Relaxed structures from a DFT study of Ca on Ru's site at the top of the slip by 1/3[1-100] on (0001) in Ru (P63/mmc)

They can include metastable forms and reference structures, such as a clean host or a free molecule. Learned potentials proposed many of the starting structures, and made any amorphous part.

A guest at one site (CaRu119), relaxed in r2SCAN with the slip held:
120
Lattice="8.1128 -4.6839 0 0 9.3679 0 0 0.8743 21.4274" pbc="T T T"
Ru 5.411 -1.563 0.978
Ru 1.351 0.779 0.989
Ru 4.058 0.779 0.989
Ru 6.762 0.781 0.981
Ru 0.001 3.121 0.993
Ru 2.704 3.125 0.978
Ru 5.408 3.121 0.993
Ru 8.11 3.121 0.978
Ru 1.35 5.468 0.982
Ru 4.058 5.468 0.982
Ru 6.759 5.465 0.981
Ru 2.704 7.809 0.991
Ru 8.108 -3.118 3.111
Ru 4.055 -0.787 3.113
Ru 6.771 -0.787 3.132
Ru 2.704 1.563 3.139
Ru 5.413 1.566 3.111
Ru 8.109 1.563 3.122
Ru 1.341 3.905 3.108
Ru 4.067 3.905 3.108
Ru 6.751 3.897 3.132
Ru 5.412 6.247 3.122
Ru 2.704 6.253 3.123
Ru 1.353 8.581 3.113
Ru 5.415 -1.56 5.229
Ru 1.333 0.761 5.198
Ru 4.076 0.761 5.198
Ru 6.758 0.773 5.233
Ru 8.107 3.124 5.229
Ru 2.704 3.169 5.176
Ru 1.35 5.468 5.225
Ru 4.058 5.468 5.225
Ru 6.763 5.457 5.233
Ru 0.033 3.11 5.28
Ru 5.375 3.11 5.28
Ru 2.704 7.831 5.251
Ru 8.106 1.569 7.316
Ru 2.704 6.246 7.306
Ru 5.415 6.253 7.316
Ru 7.997 -3.139 7.36
Ru 4.102 -0.883 7.395
Ru 6.759 -0.79 7.352
Ru 5.524 1.545 7.36
Ru 6.762 3.894 7.352
Ru 1.288 4.016 7.401
Ru 4.121 4.016 7.401
Ru 1.307 8.485 7.395
Ca 2.704 1.575 7.499
Ru 2.704 3.949 9.64
Ru 1.376 6.347 9.644
Ru 4.032 6.347 9.644
Ru 6.767 -3.021 9.683
Ru 2.704 -0.695 9.69
Ru 5.401 -0.666 9.678
Ru 8.099 -0.708 9.679
Ru 6.754 1.663 9.683
Ru 5.422 3.976 9.679
Ru 0.008 8.701 9.678
Ru 1.255 1.668 9.781
Ru 4.154 1.668 9.781
Ru 5.397 -2.248 11.776
Ru 8.1 -2.238 11.798
Ru 1.354 0.08 11.804
Ru 4.055 0.08 11.804
Ru 6.763 0.096 11.79
Ru 2.704 2.44 11.785
Ru 5.422 2.446 11.798
Ru 1.356 4.779 11.768
Ru 4.053 4.779 11.768
Ru 6.758 4.78 11.79
Ru 0.012 7.12 11.776
Ru 2.704 7.113 11.772
Ru 6.753 -3.028 13.898
Ru 2.704 -0.692 13.908
Ru 5.41 -0.689 13.896
Ru 1.354 1.654 13.908
Ru 4.055 1.654 13.908
Ru 6.768 1.656 13.898
Ru 0.004 4.002 13.899
Ru 2.704 3.999 13.888
Ru 5.405 4.002 13.899
Ru 8.111 3.995 13.896
Ru 1.353 6.337 13.894
Ru 4.056 6.337 13.894
Ru 5.408 -2.248 16.04
Ru 8.111 -2.246 16.033
Ru 1.351 0.092 16.041
Ru 4.057 0.092 16.041
Ru 6.761 0.092 16.04
Ru 2.704 2.438 16.042
Ru 5.411 2.438 16.033
Ru 1.351 4.777 16.042
Ru 4.057 4.777 16.042
Ru 6.76 4.776 16.04
Ru 0.001 7.119 16.04
Ru 2.704 7.12 16.036
Ru 6.762 -3.029 18.166
Ru 2.704 -0.687 18.167
Ru 5.409 -0.687 18.165
Ru 1.353 1.655 18.163
Ru 4.055 1.655 18.163
Ru 6.76 1.655 18.166
Ru 0.001 3.996 18.168
Ru 2.704 3.998 18.155
Ru 5.407 3.996 18.168
Ru 1.351 6.339 18.166
Ru 4.057 6.339 18.166
Ru 0 8.681 18.165
Ru 5.409 -2.248 20.282
Ru 1.353 0.095 20.281
Ru 4.055 0.095 20.281
Ru 6.763 0.093 20.284
Ru 0.002 2.437 20.277
Ru 2.704 2.437 20.3
Ru 5.406 2.437 20.277
Ru 1.353 4.775 20.282
Ru 4.056 4.775 20.282
Ru 6.758 4.777 20.284
Ru 0 7.12 20.282
Ru 2.704 7.122 20.276

A guest at one site (CaRu119), relaxed in r2SCAN with the slip held:
120
Lattice="8.1128 -4.6839 0 0 9.3679 0 0 0.8743 21.4274" pbc="T T T"
Ru 5.402 -1.558 0.984
Ru 1.352 0.779 1.003
Ru 4.064 0.774 0.968
Ru 6.759 0.781 0.976
Ru 0.001 3.134 0.965
Ru 2.704 3.134 0.965
Ru 5.415 3.126 0.984
Ru 8.103 3.118 0.967
Ru 1.352 5.459 0.986
Ru 4.058 5.465 0.976
Ru 6.753 5.458 0.968
Ru 2.715 7.802 0.967
Ru 8.088 -3.112 3.062
Ru 4.041 -0.769 3.138
Ru 6.749 -0.777 3.108
Ru 2.729 1.572 3.062
Ru 5.409 1.566 3.112
Ru 8.109 1.554 3.107
Ru 1.352 3.884 3.126
Ru 4.069 3.907 3.108
Ru 6.776 3.915 3.138
Ru 2.708 6.238 3.107
Ru 5.408 6.25 3.112
Ru 1.352 8.559 3.066
Ru 5.406 -1.56 5.248
Ru 8.071 -1.507 5.228
Ru 6.752 0.782 5.249
Ru 5.411 3.124 5.248
Ru 8.091 3.061 5.24
Ru 2.746 3.177 5.228
Ru 1.352 5.46 5.222
Ru 4.065 5.466 5.249
Ru 2.726 7.745 5.24
Ru 4.107 0.787 5.262
Ru 6.71 5.471 5.262
Ca 1.352 0.782 5.419
Ru 4.003 -0.772 7.336
Ru 6.732 -0.752 7.346
Ru 1.352 3.882 7.287
Ru 4.085 3.932 7.346
Ru 6.814 3.912 7.336
Ru 0.024 6.202 7.339
Ru 2.68 6.202 7.339
Ru 5.404 1.59 7.373
Ru 5.413 6.274 7.373
Ru 8 -3.026 7.554
Ru 2.817 1.658 7.554
Ru 1.352 8.369 7.583
Ru 0.026 3.995 9.641
Ru 2.679 3.995 9.641
Ru 6.726 -3.039 9.726
Ru 2.755 -0.663 9.717
Ru 5.385 -0.689 9.664
Ru 1.352 1.597 9.682
Ru 4.091 1.645 9.726
Ru 6.777 1.649 9.67
Ru 5.432 3.995 9.664
Ru 8.062 4.021 9.717
Ru 4.04 6.333 9.67
Ru 1.352 6.388 9.652
Ru 5.392 -2.243 11.79
Ru 1.352 0.092 11.798
Ru 4.071 0.099 11.808
Ru 6.769 0.086 11.759
Ru 0.005 2.44 11.783
Ru 2.7 2.44 11.783
Ru 5.425 2.441 11.79
Ru 8.109 2.431 11.784
Ru 1.352 4.776 11.755
Ru 4.048 4.77 11.759
Ru 6.747 4.783 11.808
Ru 2.708 7.115 11.784
Ru 6.761 -3.025 13.897
Ru 2.707 -0.689 13.903
Ru 5.415 -0.684 13.898
Ru 6.763 1.648 13.895
Ru 1.352 1.654 13.901
Ru 4.056 1.659 13.897
Ru 0.003 4.002 13.89
Ru 2.701 4.002 13.89
Ru 5.402 4 13.898
Ru 8.11 3.995 13.903
Ru 1.352 6.333 13.888
Ru 4.054 6.332 13.895
Ru 5.407 -2.249 16.033
Ru 1.352 0.093 16.032
Ru 4.056 0.095 16.035
Ru 6.762 0.093 16.033
Ru 0 2.436 16.031
Ru 2.704 2.436 16.031
Ru 5.41 2.435 16.033
Ru 1.352 4.779 16.031
Ru 4.055 4.777 16.033
Ru 6.761 4.779 16.035
Ru 0 7.119 16.033
Ru 2.705 7.119 16.033
Ru 6.765 -3.03 18.156
Ru 2.705 -0.686 18.156
Ru 5.406 -0.685 18.16
Ru 1.352 1.655 18.169
Ru 4.053 1.654 18.156
Ru 6.76 1.655 18.162
Ru 0.002 3.997 18.153
Ru 2.702 3.997 18.153
Ru 5.411 3.999 18.16
Ru 8.112 3.998 18.156
Ru 1.352 6.337 18.157
Ru 4.057 6.339 18.162
Ru 5.408 -2.249 20.274
Ru 1.352 0.093 20.282
Ru 4.055 0.096 20.285
Ru 6.761 0.093 20.272
Ru 0.001 2.436 20.283
Ru 2.704 2.436 20.283
Ru 5.409 2.435 20.274
Ru 1.352 4.777 20.283
Ru 4.057 4.777 20.272
Ru 6.762 4.78 20.285
Ru -0.001 7.119 20.273
Ru 2.705 7.119 20.273

A guest at one site (CaRu119), relaxed in r2SCAN with the slip held:
120
Lattice="8.1128 -4.6839 0 0 9.3679 0 0 0.8743 21.4274" pbc="T T T"
Ru 1.311 0.757 0.898
Ru 4.098 0.757 0.898
Ru 2.704 3.172 0.9
Ru 5.415 -1.561 0.976
Ru 6.762 0.775 0.973
Ru 0.017 3.112 1.001
Ru 5.392 3.112 1.001
Ru 8.106 3.123 0.976
Ru 1.355 5.471 0.975
Ru 4.054 5.471 0.975
Ru 6.76 5.459 0.973
Ru 2.704 7.824 0.998
Ru 8.038 -3.124 3.142
Ru 4.095 -0.842 3.141
Ru 6.76 -0.781 3.142
Ca 2.704 1.562 3.116
Ru 5.483 1.56 3.142
Ru 8.112 1.56 3.143
Ru 6.761 3.903 3.142
Ru 1.315 3.968 3.138
Ru 4.093 3.968 3.138
Ru 2.704 6.246 3.138
Ru 5.41 6.244 3.143
Ru 1.314 8.525 3.141
Ru 5.417 -1.563 5.277
Ru 6.765 0.773 5.282
Ru 0.019 3.115 5.258
Ru 5.39 3.115 5.258
Ru 8.104 3.121 5.277
Ru 2.704 3.155 5.341
Ru 1.356 5.476 5.272
Ru 4.053 5.476 5.272
Ru 6.756 5.457 5.282
Ru 2.704 7.826 5.252
Ru 1.326 0.76 5.357
Ru 4.083 0.76 5.357
Ru 8.089 -3.113 7.394
Ru 4.061 -0.806 7.401
Ru 6.76 -0.791 7.367
Ru 2.704 1.575 7.372
Ru 5.432 1.571 7.394
Ru 8.109 1.556 7.373
Ru 1.346 3.924 7.393
Ru 4.063 3.924 7.393
Ru 6.761 3.893 7.367
Ru 5.412 6.24 7.373
Ru 2.704 6.252 7.359
Ru 1.347 8.562 7.401
Ru 6.75 -3.026 9.684
Ru 2.704 -0.69 9.681
Ru 5.414 -0.677 9.679
Ru 8.111 -0.692 9.679
Ru 1.352 1.649 9.678
Ru 4.057 1.649 9.678
Ru 6.771 1.657 9.684
Ru 2.704 3.988 9.668
Ru 5.411 3.992 9.679
Ru 8.108 4.007 9.679
Ru 1.349 6.343 9.67
Ru 4.059 6.343 9.67
Ru 5.407 -2.247 11.776
Ru 1.353 0.093 11.78
Ru 4.055 0.093 11.78
Ru 6.764 0.095 11.78
Ru 0.001 2.435 11.776
Ru 2.704 2.435 11.775
Ru 5.407 2.435 11.776
Ru 1.353 4.777 11.773
Ru 4.056 4.777 11.773
Ru 6.758 4.778 11.78
Ru 0.002 7.121 11.776
Ru 2.704 7.119 11.775
Ru 6.76 -3.028 13.887
Ru 2.704 -0.688 13.89
Ru 5.409 -0.687 13.888
Ru 1.354 1.656 13.887
Ru 4.055 1.656 13.887
Ru 6.761 1.656 13.887
Ru 0.002 3.997 13.889
Ru 2.704 3.997 13.883
Ru 5.406 3.997 13.889
Ru 1.352 6.338 13.887
Ru 4.057 6.338 13.887
Ru 0 8.681 13.888
Ru 5.409 -2.248 16.027
Ru 1.353 0.094 16.023
Ru 4.056 0.094 16.023
Ru 6.762 0.093 16.026
Ru 0.002 2.437 16.022
Ru 2.704 2.436 16.04
Ru 5.407 2.437 16.022
Ru 1.352 4.777 16.022
Ru 4.057 4.777 16.022
Ru 6.759 4.777 16.026
Ru 0 7.119 16.027
Ru 2.704 7.121 16.024
Ru 6.759 -3.03 18.152
Ru 2.704 -0.686 18.157
Ru 5.41 -0.688 18.152
Ru 1.35 1.653 18.156
Ru 4.058 1.653 18.156
Ru 6.763 1.654 18.152
Ru 0.002 3.996 18.158
Ru 2.704 4 18.154
Ru 5.407 3.996 18.158
Ru 8.111 3.996 18.152
Ru 1.352 6.341 18.152
Ru 4.057 6.341 18.152
Ru 5.409 -2.248 20.274
Ru 8.101 -2.239 20.261
Ru 1.354 0.078 20.262
Ru 4.054 0.078 20.262
Ru 6.766 0.091 20.279
Ru 2.704 2.437 20.29
Ru 5.421 2.445 20.261
Ru 1.337 4.784 20.26
Ru 4.071 4.784 20.26
Ru 6.755 4.774 20.279
Ru 0 7.12 20.274
Ru 2.704 7.124 20.276

A guest at one site (CaRu119), relaxed in r2SCAN with the slip held:
120
Lattice="8.1128 -4.6839 0 0 9.3679 0 0 0.8743 21.4274" pbc="T T T"
Ru 5.409 -1.562 0.993
Ru 8.077 -1.494 0.994
Ca 1.352 0.78 0.999
Ru 4.135 0.779 0.994
Ru 6.762 0.781 0.995
Ru 5.408 3.122 0.993
Ru 8.074 3.057 0.994
Ru 2.74 3.19 0.994
Ru 1.352 5.466 0.996
Ru 4.055 5.465 0.995
Ru 6.682 5.463 0.994
Ru 2.743 7.741 0.994
Ru 4.036 -0.768 3.139
Ru 1.352 3.885 3.139
Ru 6.781 3.916 3.139
Ru 8.075 -3.102 3.231
Ru 6.754 -0.781 3.159
Ru 2.742 1.582 3.231
Ru 5.411 1.565 3.16
Ru 4.063 3.903 3.159
Ru 0.001 6.241 3.161
Ru 2.704 6.241 3.161
Ru 5.406 6.249 3.16
Ru 1.352 8.539 3.233
Ru 5.404 -1.558 5.266
Ru 1.352 0.78 5.273
Ru 4.065 0.772 5.288
Ru 6.761 0.779 5.273
Ru 0 3.139 5.282
Ru 2.704 3.139 5.282
Ru 5.413 3.126 5.266
Ru 8.098 3.115 5.29
Ru 1.352 5.462 5.264
Ru 4.056 5.463 5.273
Ru 6.752 5.456 5.288
Ru 2.719 7.799 5.29
Ru 8.108 -3.112 7.378
Ru 4.05 -0.778 7.374
Ru 6.756 -0.781 7.376
Ru 2.709 1.572 7.378
Ru 5.411 1.561 7.376
Ru 1.352 3.902 7.363
Ru 4.061 3.903 7.376
Ru 6.767 3.906 7.374
Ru 0.001 6.237 7.379
Ru 2.703 6.237 7.379
Ru 5.406 6.245 7.376
Ru 1.352 8.582 7.378
Ru 6.759 -3.03 9.67
Ru 2.704 -0.686 9.676
Ru 5.41 -0.687 9.669
Ru 1.352 1.645 9.672
Ru 4.059 1.653 9.67
Ru 6.761 1.657 9.674
Ru 0 3.997 9.667
Ru 2.705 3.997 9.667
Ru 5.407 3.997 9.669
Ru 1.352 6.343 9.671
Ru 4.056 6.341 9.674
Ru 0 8.682 9.676
Ru 5.41 -2.248 11.768
Ru 1.352 0.094 11.771
Ru 4.056 0.094 11.771
Ru 6.763 0.093 11.767
Ru 0.002 2.436 11.765
Ru 2.702 2.436 11.765
Ru 5.407 2.436 11.768
Ru 1.352 4.777 11.767
Ru 4.054 4.777 11.767
Ru 6.761 4.777 11.771
Ru 0 7.12 11.771
Ru 2.704 7.12 11.771
Ru 6.763 -3.03 13.877
Ru 2.705 -0.686 13.879
Ru 5.407 -0.686 13.878
Ru 1.352 1.656 13.898
Ru 4.054 1.654 13.877
Ru 6.76 1.655 13.881
Ru 0.003 3.996 13.877
Ru 2.701 3.996 13.877
Ru 5.41 3.998 13.878
Ru 8.112 3.998 13.879
Ru 1.352 6.337 13.878
Ru 4.057 6.339 13.881
Ru 5.406 -2.248 16.018
Ru 8.111 -2.246 16.023
Ru 1.352 0.09 16.022
Ru 4.056 0.095 16.027
Ru 6.758 0.095 16.017
Ru 2.706 2.437 16.023
Ru 5.411 2.436 16.018
Ru 1.352 4.778 16.026
Ru 4.059 4.779 16.017
Ru 6.762 4.778 16.027
Ru -0.001 7.116 16.019
Ru 2.705 7.116 16.019
Ru 6.749 -3.039 18.135
Ru 2.719 -0.693 18.137
Ru 4.068 1.645 18.135
Ru 0.002 4.013 18.135
Ru 2.702 4.013 18.135
Ru 8.098 3.991 18.137
Ru 5.404 -0.685 18.157
Ru 1.352 1.655 18.162
Ru 6.761 1.655 18.153
Ru 5.413 3.999 18.157
Ru 1.352 6.335 18.157
Ru 4.057 6.339 18.153
Ru 8.074 -2.226 20.197
Ru 1.352 0.049 20.196
Ru 2.743 2.458 20.197
Ru 5.406 -2.243 20.268
Ru 4.038 0.104 20.297
Ru 6.754 0.094 20.268
Ru 5.411 2.441 20.268
Ru 1.352 4.758 20.292
Ru 4.063 4.777 20.268
Ru 6.779 4.788 20.297
Ru 0.004 7.114 20.268
Ru 2.7 7.114 20.268

A guest at one site (CaRu119), relaxed in r2SCAN with the slip held:
120
Lattice="8.1128 -4.6839 0 0 9.3679 0 0 0.8743 21.4274" pbc="T T T"
Ru 5.404 -1.557 1.003
Ru 1.352 0.78 0.993
Ru 4.069 0.772 1.025
Ru 6.76 0.78 1.009
Ru 0.001 3.14 1.022
Ru 2.704 3.14 1.022
Ru 5.413 3.127 1.003
Ru 8.098 3.114 1.024
Ru 1.352 5.459 1.003
Ru 4.057 5.464 1.009
Ru 6.748 5.456 1.025
Ru 2.719 7.798 1.024
Ru 4.054 -0.781 3.147
Ru 0 1.563 3.148
Ru 2.705 1.563 3.148
Ru 1.352 3.903 3.146
Ru 6.763 3.903 3.147
Ru 1.352 8.585 3.15
Ru 6.759 -0.778 3.155
Ru 5.411 1.561 3.156
Ru 8.111 1.558 3.154
Ru 4.059 3.906 3.155
Ru 2.706 6.242 3.154
Ru 5.406 6.245 3.156
Ru 5.407 -1.56 5.265
Ru 1.352 0.782 5.255
Ru 4.052 0.779 5.269
Ru 6.76 0.782 5.264
Ru 0 3.122 5.266
Ru 2.704 3.122 5.266
Ru 5.41 3.124 5.265
Ru 1.352 5.463 5.265
Ru 4.057 5.466 5.264
Ru 6.765 5.462 5.269
Ru 0.002 7.806 5.269
Ru 2.703 7.806 5.269
Ru 8.108 -3.119 7.369
Ru 4.056 -0.783 7.363
Ru 6.761 -0.779 7.362
Ru 2.709 1.565 7.369
Ru 5.404 1.56 7.363
Ru 1.352 3.904 7.358
Ru 4.056 3.905 7.362
Ru 6.761 3.901 7.363
Ru 0.003 6.241 7.364
Ru 2.702 6.241 7.364
Ru 5.413 6.244 7.363
Ru 1.352 8.592 7.37
Ru 6.759 -3.031 9.654
Ru 2.703 -0.685 9.654
Ru 5.407 -0.683 9.657
Ru 1.352 1.65 9.673
Ru 4.058 1.653 9.654
Ru 6.76 1.657 9.661
Ru 0 3.994 9.651
Ru 2.704 3.994 9.651
Ru 5.41 4.001 9.657
Ru 1.352 6.338 9.657
Ru 4.057 6.341 9.661
Ru 0.001 8.683 9.654
Ru 5.407 -2.247 11.755
Ru 8.112 -2.248 11.761
Ru 1.352 0.09 11.763
Ru 4.057 0.095 11.761
Ru 6.76 0.094 11.754
Ru 2.705 2.435 11.761
Ru 5.41 2.437 11.755
Ru 1.352 4.779 11.758
Ru 4.057 4.778 11.754
Ru 6.76 4.779 11.761
Ru 0 7.117 11.757
Ru 2.704 7.117 11.757
Ru 6.748 -3.038 13.859
Ru 2.721 -0.692 13.86
Ru 5.404 -0.683 13.878
Ru 4.069 1.646 13.859
Ru 1.352 1.654 13.89
Ru 6.76 1.653 13.872
Ru 0.003 4.013 13.857
Ru 2.702 4.013 13.857
Ru 5.413 4.001 13.878
Ru 8.096 3.992 13.86
Ru 1.352 6.333 13.879
Ru 4.057 6.337 13.872
Ru 8.07 -2.224 15.933
Ru 1.352 0.044 15.934
Ru 2.747 2.46 15.933
Ru 5.406 -2.243 16.014
Ru 4.04 0.104 16.039
Ru 6.754 0.094 16.017
Ru 5.411 2.441 16.014
Ru 1.352 4.76 16.039
Ru 4.063 4.778 16.017
Ru 6.778 4.788 16.039
Ru 0.003 7.114 16.015
Ru 2.701 7.114 16.015
Ru 6.69 -3.03 18.165
Ru 2.739 -0.748 18.167
Ru 5.409 -0.688 18.167
Ru 8.079 -0.626 18.164
Ca 1.352 1.655 18.153
Ru 4.127 1.654 18.165
Ru 6.761 1.655 18.167
Ru 8.078 3.936 18.167
Ru 5.408 3.996 18.167
Ru 2.738 4.058 18.164
Ru 1.352 6.341 18.169
Ru 4.056 6.339 18.167
Ru 5.405 -2.243 20.309
Ru 4.039 0.104 20.285
Ru 6.754 0.095 20.307
Ru 5.412 2.441 20.309
Ru 1.352 4.759 20.284
Ru 4.063 4.779 20.307
Ru 6.778 4.788 20.285
Ru 0.002 7.112 20.308
Ru 2.702 7.112 20.308
Ru 8.075 -2.227 20.383
Ru 1.352 0.05 20.383
Ru 2.742 2.457 20.383
